Relaxed structures from a DFT study of these cases:
- tetrakis(dimethylamido)hafnium adsorbed on a full inhibitor layer of trimethoxy(phenyl)silane (bound by SiPh(OMe)3 → SiC9H13O3* + ½ H2; 1.3 per nm²) on bare W(110)
- the reaction Hf(NMe2)4 → C8H23HfN4* + H* (by C-H scission; Hf(NMe2)4 = tetrakis(dimethylamido)hafnium) at a full inhibitor layer of trimethoxy(phenyl)silane (bound by SiPh(OMe)3 → SiC9H13O3* + ½ H2; 1.3 per nm²) on bare W(110)
- the reaction Hf(NMe2)4 → Hf(NMe2)3* + NMe2* (Hf(NMe2)4 = tetrakis(dimethylamido)hafnium) at a full inhibitor layer of trimethoxy(phenyl)silane (bound by SiPh(OMe)3 → SiC9H13O3* + ½ H2; 1.3 per nm²) on bare W(110)
- the reaction [C3H9O3Si]* + Hf(NMe2)4 → NMe2* + [C3H9O3Si]Hf(NMe2)3* (Hf(NMe2)4 = tetrakis(dimethylamido)hafnium) at a full inhibitor layer of trimethoxy(phenyl)silane (bound by SiPh(OMe)3 → SiC9H13O3* + ½ H2; 1.3 per nm²) on bare W(110)
- tetrakis(dimethylamido)hafnium adsorbed on a full inhibitor layer of trimethoxy(phenyl)silane (bound by SiPh(OMe)3 → SiC9H13O3* + ½ H2; 1.3 per nm²), less one molecule per cell, on bare W(110)
- the reaction Hf(NMe2)4 → C8H23HfN4* + H* (by C-H scission; Hf(NMe2)4 = tetrakis(dimethylamido)hafnium) at a full inhibitor layer of trimethoxy(phenyl)silane (bound by SiPh(OMe)3 → SiC9H13O3* + ½ H2; 1.3 per nm²), less one molecule per cell, on bare W(110)

They can include metastable forms and reference structures, such as a clean host or a free molecule. Learned potentials proposed many of the starting structures, and made any amorphous part.

A slab (C26H50HfN4O6Si2W84), relaxed in r2SCAN+rVV10 with the first 42 atoms held:
173
Lattice="12.9382 0 0 -5.9863 11.47 0 0 0 30" pbc="T T F"
W 3.862 0.273 6
W 11.586 0.819 6
W 6.373 1.365 6
W 1.159 1.912 6
W 8.883 2.458 6
W 3.669 3.004 6
W -1.545 3.55 6
W 6.179 4.096 6
W 0.965 4.643 6
W 8.69 5.189 6
W 3.476 5.735 6
W -1.738 6.281 6
W 5.986 6.827 6
W 0.772 7.374 6
W 8.497 7.92 6
W 3.283 8.466 6
W -1.931 9.012 6
W 5.793 9.558 6
W 0.579 10.104 6
W -4.635 10.651 6
W 3.09 11.197 6
W 0 0 8.235
W 7.724 0.546 8.235
W 2.51 1.092 8.235
W 10.235 1.639 8.235
W 5.021 2.185 8.235
W -0.193 2.731 8.235
W 7.531 3.277 8.235
W 2.317 3.823 8.235
W 10.042 4.37 8.235
W 4.828 4.916 8.235
W -0.386 5.462 8.235
W 7.338 6.008 8.235
W 2.124 6.554 8.235
W -3.09 7.101 8.235
W 4.635 7.647 8.235
W -0.579 8.193 8.235
W 7.145 8.739 8.235
W 1.931 9.285 8.235
W -3.283 9.832 8.235
W 4.441 10.378 8.235
W -0.772 10.924 8.235
W 3.878 0.262 10.439
W -1.555 3.528 10.44
W 5.969 6.845 10.446
W 11.594 0.826 10.48
W 6.378 1.388 10.483
W 1.16 1.898 10.464
W 8.886 2.477 10.498
W 3.666 2.989 10.464
W 6.178 4.116 10.479
W 0.964 4.644 10.483
W 8.684 5.206 10.508
W 3.461 5.717 10.492
W -1.727 6.252 10.458
W 0.777 7.38 10.475
W 8.482 7.922 10.481
W 3.272 8.457 10.474
W -1.94 8.994 10.481
W 5.789 9.576 10.453
W 0.581 10.105 10.462
W -4.62 10.658 10.49
W 3.096 11.214 10.47
W 7.704 0.526 12.607
W 5.015 2.205 12.596
W 4.833 4.938 12.648
W -0.346 5.467 12.581
W 4.629 7.643 12.563
W -0.515 8.213 12.623
W 1.943 9.315 12.63
W 4.448 10.356 12.607
W -0.784 10.911 12.599
W 2.51 1.087 12.69
W 10.201 1.601 12.724
W -0.193 2.735 12.657
W 10.029 4.349 12.697
W 7.234 6.004 12.711
W -2.952 7.059 12.726
W 7.213 8.738 12.686
W -3.294 9.862 12.658
W 6.912 11.422 12.721
W 7.467 3.252 12.757
W 2.348 3.834 12.768
W 2.142 6.577 12.763
C -4.118 8.362 14.192
C 0.686 1.13 14.358
C 9.366 5.693 14.408
C 7.623 7.464 14.524
C 7.942 6.04 14.721
C 2.094 1.085 14.804
C -0.045 2.35 14.768
C 2.823 2.334 14.826
C 0.674 3.597 14.763
C -2.869 8.01 14.848
O 9.885 1.622 14.87
Si 9.516 3.318 14.881
C 2.139 3.636 14.922
C -2.59 6.622 14.945
O 7.809 3.259 14.975
H 0.134 4.479 15.124
O 2.246 6.483 15.057
H 3.847 2.318 15.202
H 6.856 7.838 15.208
H -2.165 8.752 15.211
H 2.488 0.225 15.338
H -0.953 2.274 15.346
H -1.624 6.286 15.32
H 1.659 8.423 15.411
H 7.419 5.513 15.511
H -0.345 10.484 15.502
H 7.144 1.416 15.649
H 3.408 8.136 15.551
H 11.087 0.194 15.736
Si 2.811 5.068 15.793
C 2.42 7.726 15.774
H 3.349 11.339 15.791
C 10.102 0.644 15.888
C 7.089 2.473 15.924
H 6.047 2.798 15.9
O 4.434 4.999 15.884
H 7.26 9.594 16.109
O 10.08 3.557 16.414
H -0.577 8.229 16.439
H 5.11 0.402 16.461
H 5.55 6.62 16.532
C -0.447 10.869 16.535
H 2.303 7.552 16.845
H -5.316 11.131 16.847
H 10.047 1.129 16.864
H 7.513 2.626 16.922
C 5.198 5.651 16.897
H 0.578 10.959 16.935
H 6.062 5.027 17.128
H 8.902 5.151 17.08
H 0.438 6.123 17.084
C 7.353 10.095 17.08
H 1.539 2.514 17.296
C 9.803 4.589 17.34
O 2.301 5.219 17.349
H 8.046 7.468 17.318
N -1.276 10.013 17.349
H -2.3 5.293 17.391
C -0.74 8.675 17.435
H 0.396 4.426 17.611
H 6.356 10.112 17.553
H 4.109 2.588 17.693
C 0.936 5.372 17.709
H 4.608 5.792 17.805
H 0.236 8.658 17.948
N -4.597 9.47 17.94
H -1.417 8.014 17.989
H 0.637 1.29 18.198
C 1.533 1.914 18.216
C 8.037 8.089 18.228
N 2.726 1.108 18.336
H 9.669 4.136 18.326
Hf -2.947 10.566 18.395
C 3.903 1.928 18.552
H 4.793 1.305 18.706
H 0.892 5.699 18.749
H 7.041 7.983 18.688
H 8.77 7.677 18.926
H 1.438 2.61 19.063
H 3.795 2.572 19.438
H -0.417 9.571 20.076
N -2.464 9.965 20.285
C -1.186 9.599 20.849
H -4.451 10.342 20.866
H -1.222 8.607 21.327
C -3.491 10.052 21.305
H -0.861 10.312 21.622
H -3.643 9.087 21.81
H -3.241 10.793 22.079

A slab (C26H50HfN4O6Si2W84), relaxed in r2SCAN+rVV10 with the first 42 atoms held:
173
Lattice="12.9382 0 0 -5.9863 11.47 0 0 0 30" pbc="T T F"
W 3.862 0.273 6
W 11.586 0.819 6
W 6.373 1.365 6
W 1.159 1.912 6
W 8.883 2.458 6
W 3.669 3.004 6
W -1.545 3.55 6
W 6.179 4.096 6
W 0.965 4.643 6
W 8.69 5.189 6
W 3.476 5.735 6
W -1.738 6.281 6
W 5.986 6.827 6
W 0.772 7.374 6
W 8.497 7.92 6
W 3.283 8.466 6
W -1.931 9.012 6
W 5.793 9.558 6
W 0.579 10.104 6
W -4.635 10.651 6
W 3.09 11.197 6
W 0 0 8.235
W 7.724 0.546 8.235
W 2.51 1.092 8.235
W 10.235 1.639 8.235
W 5.021 2.185 8.235
W -0.193 2.731 8.235
W 7.531 3.277 8.235
W 2.317 3.823 8.235
W 10.042 4.37 8.235
W 4.828 4.916 8.235
W -0.386 5.462 8.235
W 7.338 6.008 8.235
W 2.124 6.554 8.235
W -3.09 7.101 8.235
W 4.635 7.647 8.235
W -0.579 8.193 8.235
W 7.145 8.739 8.235
W 1.931 9.285 8.235
W -3.283 9.832 8.235
W 4.441 10.378 8.235
W -0.772 10.924 8.235
W 3.877 0.264 10.438
W -1.556 3.528 10.44
W 11.592 0.826 10.48
W 6.377 1.389 10.483
W 1.159 1.898 10.463
W 8.885 2.477 10.498
W 3.667 2.991 10.467
W 6.178 4.12 10.485
W 0.965 4.643 10.482
W 8.683 5.207 10.511
W 3.463 5.717 10.496
W -1.726 6.25 10.455
W 5.97 6.843 10.451
W 0.779 7.38 10.475
W 8.481 7.924 10.48
W 3.273 8.457 10.475
W -1.938 8.994 10.479
W 5.789 9.575 10.454
W 0.581 10.105 10.461
W -4.62 10.658 10.488
W 3.094 11.213 10.469
W 7.703 0.526 12.606
W 5.014 2.203 12.596
W -0.349 5.463 12.575
W 4.629 7.646 12.568
W -0.516 8.215 12.622
W 1.943 9.316 12.632
W 4.446 10.355 12.608
W -0.786 10.912 12.601
W 2.508 1.086 12.69
W 10.197 1.598 12.722
W -0.197 2.734 12.656
W 10.023 4.343 12.702
W 4.834 4.943 12.67
W 7.241 6.012 12.729
W -2.945 7.057 12.709
W 7.212 8.737 12.69
W -3.295 9.863 12.657
W 6.91 11.421 12.715
W 7.466 3.255 12.756
W 2.343 3.831 12.766
W 2.139 6.576 12.76
C -4.072 8.37 14.18
C 0.679 1.126 14.353
C 9.388 5.702 14.395
C 7.664 7.491 14.541
C 7.974 6.062 14.734
C 2.087 1.071 14.802
C -0.052 2.347 14.762
C 2.819 2.322 14.812
C 0.67 3.591 14.765
C -2.815 8.008 14.821
O 9.883 1.619 14.876
Si 9.495 3.305 14.881
C 2.132 3.62 14.921
C -2.549 6.618 14.918
O 7.786 3.238 14.991
O 2.2 6.465 15.044
H 0.135 4.475 15.128
H 3.847 2.31 15.181
H 6.921 7.888 15.241
H -2.102 8.743 15.184
H -0.962 2.272 15.336
H -1.584 6.27 15.288
H 2.46 0.215 15.358
H 1.542 8.382 15.39
H 7.167 1.334 15.547
H 7.478 5.541 15.542
H -0.654 10.422 15.472
H 3.288 8.14 15.632
H 11.095 0.187 15.723
O 4.474 5.034 15.704
Si 2.845 5.062 15.728
C 2.299 7.701 15.79
H 3.356 11.346 15.825
C 10.117 0.645 15.896
C 7.093 2.37 15.89
H 6.042 2.667 15.89
H 7.532 10.257 16.035
O 10.045 3.575 16.417
H 4.851 0.346 16.451
H 5.666 6.534 16.481
C -0.676 10.822 16.507
H -0.626 8.171 16.58
C 5.278 5.553 16.763
H 2.122 7.503 16.848
H 0.379 10.956 16.804
H 10.092 1.139 16.868
H 7.516 2.466 16.895
H 6.114 4.87 16.922
H -4.502 9.023 16.925
C 7.738 9.859 17.04
H 0.246 1.021 17.11
H 9.955 5.544 17.09
O 2.454 5.19 17.322
H 0.446 5.762 17.348
C 9.617 4.54 17.357
H 8.525 4.563 17.442
H 6.791 9.454 17.437
N -1.393 9.962 17.419
H 3.087 1.862 17.49
H 0.748 4.023 17.572
C -0.745 8.678 17.552
H 4.704 5.633 17.687
C 1.126 5.025 17.796
N -4.652 10.867 17.925
H 0.271 8.773 17.975
C 0.437 0.526 18.073
H 4.573 2.642 18.063
H -1.322 8.015 18.203
H 10.035 4.269 18.329
C 3.613 2.207 18.39
H 12.402 0.208 18.479
Hf -2.788 10.753 18.719
H 0.856 1.266 18.761
H 3.016 3.028 18.809
H 1.132 5.171 18.877
N 3.789 1.128 19.342
H 8.108 8.783 20.243
N -2.848 9.44 20.254
H 5.395 2.011 20.399
H -0.797 9.859 20.477
C 4.395 1.584 20.57
H -3.65 7.534 20.691
C -3.899 8.603 20.783
H -1.243 8.194 20.863
C -1.582 9.239 20.929
H 3.789 2.365 21.054
H 4.499 0.759 21.279
H -4.08 8.802 21.849
H -1.635 9.503 21.996

A slab (C18H26O6Si2W84), relaxed in r2SCAN+rVV10 with the first 42 atoms held:
136
Lattice="12.9382 0 0 -5.9863 11.47 0 0 0 27.5" pbc="T T F"
W 3.862 0.273 6
W 11.586 0.819 6
W 6.373 1.365 6
W 1.159 1.912 6
W 8.883 2.458 6
W 3.669 3.004 6
W -1.545 3.55 6
W 6.179 4.096 6
W 0.965 4.643 6
W 8.69 5.189 6
W 3.476 5.735 6
W -1.738 6.281 6
W 5.986 6.827 6
W 0.772 7.374 6
W 8.497 7.92 6
W 3.283 8.466 6
W -1.931 9.012 6
W 5.793 9.558 6
W 0.579 10.104 6
W -4.635 10.651 6
W 3.09 11.197 6
W 0 0 8.235
W 7.724 0.546 8.235
W 2.51 1.092 8.235
W 10.235 1.639 8.235
W 5.021 2.185 8.235
W -0.193 2.731 8.235
W 7.531 3.277 8.235
W 2.317 3.823 8.235
W 10.042 4.37 8.235
W 4.828 4.916 8.235
W -0.386 5.462 8.235
W 7.338 6.008 8.235
W 2.124 6.554 8.235
W -3.09 7.101 8.235
W 4.635 7.647 8.235
W -0.579 8.193 8.235
W 7.145 8.739 8.235
W 1.931 9.285 8.235
W -3.283 9.832 8.235
W 4.441 10.378 8.235
W -0.772 10.924 8.235
W 3.875 0.267 10.434
W -1.557 3.526 10.437
W 11.59 0.823 10.477
W 6.377 1.392 10.483
W 1.157 1.897 10.462
W 8.883 2.475 10.497
W 3.669 2.997 10.47
W 6.178 4.123 10.493
W 0.966 4.642 10.479
W 8.682 5.208 10.513
W 3.465 5.717 10.502
W -1.724 6.249 10.45
W 5.97 6.841 10.457
W 0.781 7.381 10.474
W 8.481 7.925 10.481
W 3.274 8.456 10.475
W -1.937 8.995 10.475
W 5.79 9.573 10.456
W 0.581 10.107 10.459
W -4.622 10.657 10.485
W 3.093 11.212 10.469
W 7.697 0.527 12.609
W 5.013 2.202 12.596
W -0.35 5.461 12.566
W 4.627 7.649 12.572
W -0.518 8.223 12.622
W 1.938 9.319 12.633
W 4.445 10.354 12.61
W -0.787 10.915 12.592
W 2.507 1.086 12.681
W 10.195 1.594 12.719
W -0.203 2.729 12.652
W 10.022 4.334 12.698
W 4.83 4.95 12.706
W 7.251 6.021 12.743
W -2.932 7.052 12.697
W 7.217 8.734 12.695
W -3.289 9.865 12.653
W 6.908 11.414 12.713
W 7.464 3.259 12.756
W 2.335 3.828 12.758
W 2.13 6.578 12.757
C -3.995 8.382 14.186
C 0.673 1.108 14.352
C 9.428 5.697 14.391
C 7.735 7.516 14.552
C 8.025 6.077 14.737
C 2.078 1.055 14.803
C -0.059 2.326 14.762
C 2.809 2.297 14.835
C 0.661 3.569 14.77
C -2.728 7.987 14.802
O 9.874 1.608 14.87
Si 9.49 3.293 14.878
C 2.121 3.592 14.914
C -2.487 6.591 14.896
O 7.783 3.241 14.99
O 2.13 6.44 15.034
H 0.131 4.451 15.141
H -1.978 8.702 15.136
H 3.834 2.28 15.209
H -1.519 6.229 15.247
H 2.462 0.185 15.323
H -0.966 2.247 15.34
H 7.014 7.929 15.265
O 4.48 5.063 15.506
H 1.071 8.14 15.487
H 7.093 1.374 15.599
H 7.544 5.566 15.558
H 2.832 8.295 15.642
H 11.083 0.179 15.724
Si 2.852 5.052 15.657
C 1.978 7.637 15.827
H 3.345 11.33 15.805
C 10.101 0.631 15.889
C 7.069 2.421 15.919
H 6.033 2.763 15.93
H 5.67 6.652 16.067
O 10.042 3.558 16.413
C 5.281 5.727 16.491
H 6.108 5.07 16.76
H 10.062 1.121 16.863
H 7.515 2.522 16.912
H 1.916 7.372 16.882
H 9.971 5.532 17.07
O 2.583 5.15 17.28
C 9.633 4.532 17.35
H 4.698 5.941 17.387
H 8.543 4.561 17.452
H 1.028 3.794 17.571
H 0.543 5.503 17.553
C 1.332 4.804 17.858
H 10.065 4.267 18.317
H 1.438 4.853 18.942

A slab (C26H50HfN4O6Si2W84), relaxed in r2SCAN+rVV10 with the first 42 atoms held:
173
Lattice="12.9382 0 0 -5.9863 11.47 0 0 0 30" pbc="T T F"
W 3.862 0.273 6
W 11.586 0.819 6
W 6.373 1.365 6
W 1.159 1.912 6
W 8.883 2.458 6
W 3.669 3.004 6
W -1.545 3.55 6
W 6.179 4.096 6
W 0.965 4.643 6
W 8.69 5.189 6
W 3.476 5.735 6
W -1.738 6.281 6
W 5.986 6.827 6
W 0.772 7.374 6
W 8.497 7.92 6
W 3.283 8.466 6
W -1.931 9.012 6
W 5.793 9.558 6
W 0.579 10.104 6
W -4.635 10.651 6
W 3.09 11.197 6
W 0 0 8.235
W 7.724 0.546 8.235
W 2.51 1.092 8.235
W 10.235 1.639 8.235
W 5.021 2.185 8.235
W -0.193 2.731 8.235
W 7.531 3.277 8.235
W 2.317 3.823 8.235
W 10.042 4.37 8.235
W 4.828 4.916 8.235
W -0.386 5.462 8.235
W 7.338 6.008 8.235
W 2.124 6.554 8.235
W -3.09 7.101 8.235
W 4.635 7.647 8.235
W -0.579 8.193 8.235
W 7.145 8.739 8.235
W 1.931 9.285 8.235
W -3.283 9.832 8.235
W 4.441 10.378 8.235
W -0.772 10.924 8.235
W -1.559 3.528 10.436
W -1.729 6.251 10.447
W 0.6 10.102 10.439
W 3.869 0.248 10.478
W 11.594 0.83 10.481
W 6.372 1.379 10.478
W 1.166 1.896 10.465
W 8.882 2.477 10.483
W 3.67 2.985 10.468
W 6.178 4.124 10.476
W 0.967 4.639 10.475
W 8.682 5.212 10.508
W 3.462 5.724 10.486
W 5.97 6.85 10.452
W 0.779 7.37 10.47
W 8.488 7.932 10.501
W 3.28 8.461 10.47
W -1.936 8.997 10.508
W 5.796 9.579 10.462
W -4.62 10.665 10.502
W 3.107 11.217 10.457
W 7.711 0.56 12.597
W 5.012 2.249 12.593
W -0.21 2.742 12.639
W 4.822 4.959 12.648
W -0.342 5.458 12.576
W 4.621 7.66 12.571
W -0.503 8.164 12.608
W 1.945 9.321 12.617
W 4.441 10.382 12.602
W 2.475 1.128 12.72
W 10.184 1.626 12.745
W 7.462 3.279 12.746
W 10.015 4.324 12.665
W 7.233 6.02 12.726
W 2.139 6.584 12.741
W 7.192 8.731 12.699
W -3.307 9.814 12.735
W -0.814 10.929 12.726
W 6.89 11.433 12.725
W 2.347 3.852 12.763
W -2.919 7.01 12.77
H 6.107 0.786 13.689
H 0.336 9.44 13.71
C -3.996 8.263 14.237
C 0.592 1.243 14.333
C -1.942 10.699 14.447
C 9.33 5.58 14.456
C 7.686 7.46 14.54
H -3.058 10.373 14.5
C -0.126 2.471 14.739
C 0.628 3.711 14.674
C 7.922 6.009 14.741
C 1.989 1.203 14.798
C 2.752 2.426 14.826
O 9.926 1.683 14.891
O 7.765 3.199 14.943
Si 9.462 3.366 14.887
C 2.094 3.729 14.91
C -2.772 7.828 14.911
H 0.103 4.615 15.015
C -2.571 6.435 14.977
O 2.043 6.522 15.057
H 3.768 2.377 15.224
H 6.944 7.879 15.226
H -1.028 2.415 15.327
H -1.624 6.034 15.337
H -2.001 8.501 15.272
H 2.26 0.398 15.467
H 2.183 8.533 15.493
H 7.379 5.537 15.552
H 0.552 7.828 15.617
H 6.091 0.507 15.663
H 4.821 7.344 15.659
H 4.455 11.347 15.698
H 8.704 0.258 15.761
H 5.991 3.81 15.777
Si 2.738 5.169 15.765
O 4.362 5.323 15.799
C 1.612 7.658 15.822
H 0.372 10.245 15.792
N -1.67 10.817 15.769
C 9.713 0.675 15.871
H 7.024 10.291 15.942
C 6.872 3.231 16.055
C -0.271 11.065 16.128
H 6.577 2.212 16.314
C 4.873 6.523 16.386
O 9.976 3.565 16.452
H -4.722 9.15 16.571
H 5.914 6.356 16.661
H 9.848 1.113 16.862
H 7.367 3.68 16.919
H 1.774 7.471 16.885
C 7.487 9.918 16.867
H 9.152 5.393 17.037
H -0.172 1.043 17.13
H -0.176 11.174 17.215
H 4.311 6.79 17.286
C 9.827 4.607 17.386
O 2.311 5.229 17.358
H 0.257 5.584 17.428
H 2.872 2.097 17.483
H 0.732 3.873 17.486
H 6.715 9.413 17.47
H -2.139 5.064 17.597
Hf -2.802 10.78 17.609
N -4.799 10.976 17.619
H -1.214 7.424 17.67
C 1.011 4.882 17.807
H -0.376 8.972 17.845
C 0.274 0.556 18.008
H 4.456 2.712 17.969
C 3.587 2.13 18.315
H 9.435 4.191 18.32
C -1.119 8.317 18.309
H -3.546 7.22 18.505
N -2.391 8.991 18.463
H 12.392 0.155 18.622
H 0.792 1.314 18.599
N 3.957 0.79 18.739
H 1.006 4.927 18.897
H 3.111 2.699 19.126
C -3.367 8.128 19.101
H -4.318 8.649 19.224
H -0.713 7.988 19.278
H 5.847 1.303 19.535
C 4.913 0.793 19.82
H -3.024 7.809 20.095
H -0.828 11.24 20.112
H 4.52 1.311 20.706

A slab (C26H50HfN4O6Si2W84), relaxed in r2SCAN+rVV10 with the first 42 atoms held:
173
Lattice="12.9382 0 0 -5.9863 11.47 0 0 0 30" pbc="T T F"
W 3.862 0.273 6
W 11.586 0.819 6
W 6.373 1.365 6
W 1.159 1.912 6
W 8.883 2.458 6
W 3.669 3.004 6
W -1.545 3.55 6
W 6.179 4.096 6
W 0.965 4.643 6
W 8.69 5.189 6
W 3.476 5.735 6
W -1.738 6.281 6
W 5.986 6.827 6
W 0.772 7.374 6
W 8.497 7.92 6
W 3.283 8.466 6
W -1.931 9.012 6
W 5.793 9.558 6
W 0.579 10.104 6
W -4.635 10.651 6
W 3.09 11.197 6
W 0 0 8.235
W 7.724 0.546 8.235
W 2.51 1.092 8.235
W 10.235 1.639 8.235
W 5.021 2.185 8.235
W -0.193 2.731 8.235
W 7.531 3.277 8.235
W 2.317 3.823 8.235
W 10.042 4.37 8.235
W 4.828 4.916 8.235
W -0.386 5.462 8.235
W 7.338 6.008 8.235
W 2.124 6.554 8.235
W -3.09 7.101 8.235
W 4.635 7.647 8.235
W -0.579 8.193 8.235
W 7.145 8.739 8.235
W 1.931 9.285 8.235
W -3.283 9.832 8.235
W 4.441 10.378 8.235
W -0.772 10.924 8.235
W 3.865 0.261 10.436
W -1.563 3.528 10.437
W 5.973 6.85 10.443
W 11.585 0.823 10.476
W 6.372 1.379 10.498
W 1.156 1.895 10.46
W 8.874 2.46 10.508
W 3.667 2.991 10.466
W 6.186 4.123 10.483
W 0.967 4.641 10.481
W 8.683 5.213 10.51
W 3.464 5.72 10.495
W -1.726 6.252 10.459
W 0.784 7.37 10.461
W 8.488 7.922 10.489
W 3.276 8.461 10.467
W -1.938 9.001 10.481
W 5.79 9.581 10.451
W 0.587 10.116 10.464
W -4.624 10.662 10.489
W 3.096 11.219 10.473
W 4.986 2.24 12.578
W -0.203 2.73 12.623
W 4.846 4.96 12.623
W -0.339 5.455 12.577
W 4.656 7.64 12.581
W -0.503 8.198 12.595
W 1.968 9.274 12.59
W 4.448 10.362 12.606
W 7.657 0.54 12.719
W 2.502 1.111 12.683
W 10.171 1.603 12.73
W 7.438 3.274 12.749
W 10.008 4.328 12.659
W 7.159 8.741 12.656
W -3.255 9.858 12.683
W -0.769 10.881 12.654
W 6.908 11.398 12.714
W 2.34 3.842 12.783
W 7.274 6.054 12.773
W 2.15 6.557 12.756
W -2.905 7.027 12.753
C 0.649 1.121 14.333
C -3.73 8.435 14.325
N 0.411 11.353 14.445
C 9.358 5.577 14.518
C 7.911 7.633 14.55
C -0.123 2.313 14.731
C 0.561 3.579 14.719
H 1.179 9.381 14.722
C 2.048 1.106 14.794
C 7.997 6.146 14.771
C -2.463 7.764 14.812
O 9.793 1.644 14.859
H 5.673 1.825 14.877
C 2.732 2.37 14.873
Si 9.461 3.377 14.886
C 2.021 3.647 14.932
C -2.423 6.334 14.885
O 7.765 3.263 15.018
H -1.58 8.37 15.034
H 0.01 4.447 15.096
H -1.486 5.844 15.148
H 7.096 8.119 15.113
O 2.448 6.488 15.158
H 2.432 0.234 15.311
H -1.045 2.214 15.278
H 3.737 2.393 15.28
C 0.824 10.245 15.305
C 5.79 0.846 15.361
H 3.149 8.409 15.361
H 3.82 11.181 15.512
H 7.414 5.796 15.611
H 4.814 0.485 15.711
H 6.047 4.019 15.841
C 9.937 0.715 15.927
H -0.028 9.865 15.893
Si 2.541 5.036 15.958
C 2.691 7.642 15.989
H 1.613 10.552 16.003
H 6.433 0.996 16.237
C 7.003 3.614 16.173
H 10.93 0.799 16.374
O 10.097 3.513 16.41
H 1.748 7.992 16.407
O 4.064 4.904 16.546
H 9.178 0.916 16.688
H -0.7 7.331 16.685
H 5.933 8.512 16.681
Hf -3.864 8.597 16.682
H 6.781 10.492 16.675
H 6.846 2.735 16.799
H 7.531 4.355 16.774
H 3.375 7.376 16.799
H 0.478 0.628 16.923
H 5.783 6.774 16.947
H 9.435 5.378 17.089
O 1.508 5.237 17.23
N -4.12 10.54 17.227
H 0.159 3.653 17.346
C -5.469 11.069 17.302
H 2.803 0.947 17.421
C 10.103 4.557 17.357
C 6.158 7.711 17.391
H -1.826 4.965 17.462
N 7.57 7.641 17.718
C -0.906 7.656 17.703
H 4.271 3.28 17.831
C 4.351 4.373 17.831
N -2.241 8.193 17.848
H -2.168 11.02 17.83
C 0.955 4.127 17.928
C -3.183 11.419 17.888
H -0.147 8.404 17.982
H 5.373 4.649 18.093
H 1.708 3.362 18.152
H 9.789 4.152 18.325
H 5.556 7.913 18.291
H 7.087 11.061 18.335
H -0.744 6.791 18.362
H 3.677 4.782 18.588
H 7.359 5.744 18.636
C 7.757 6.751 18.845
H 0.543 4.492 18.87
H 2.55 0.089 18.952
H 8.812 6.635 19.09
C -2.445 8.592 19.237
H -3.447 9.001 19.393
H -1.718 9.358 19.542
H 7.233 7.115 19.743
H -2.323 7.737 19.918
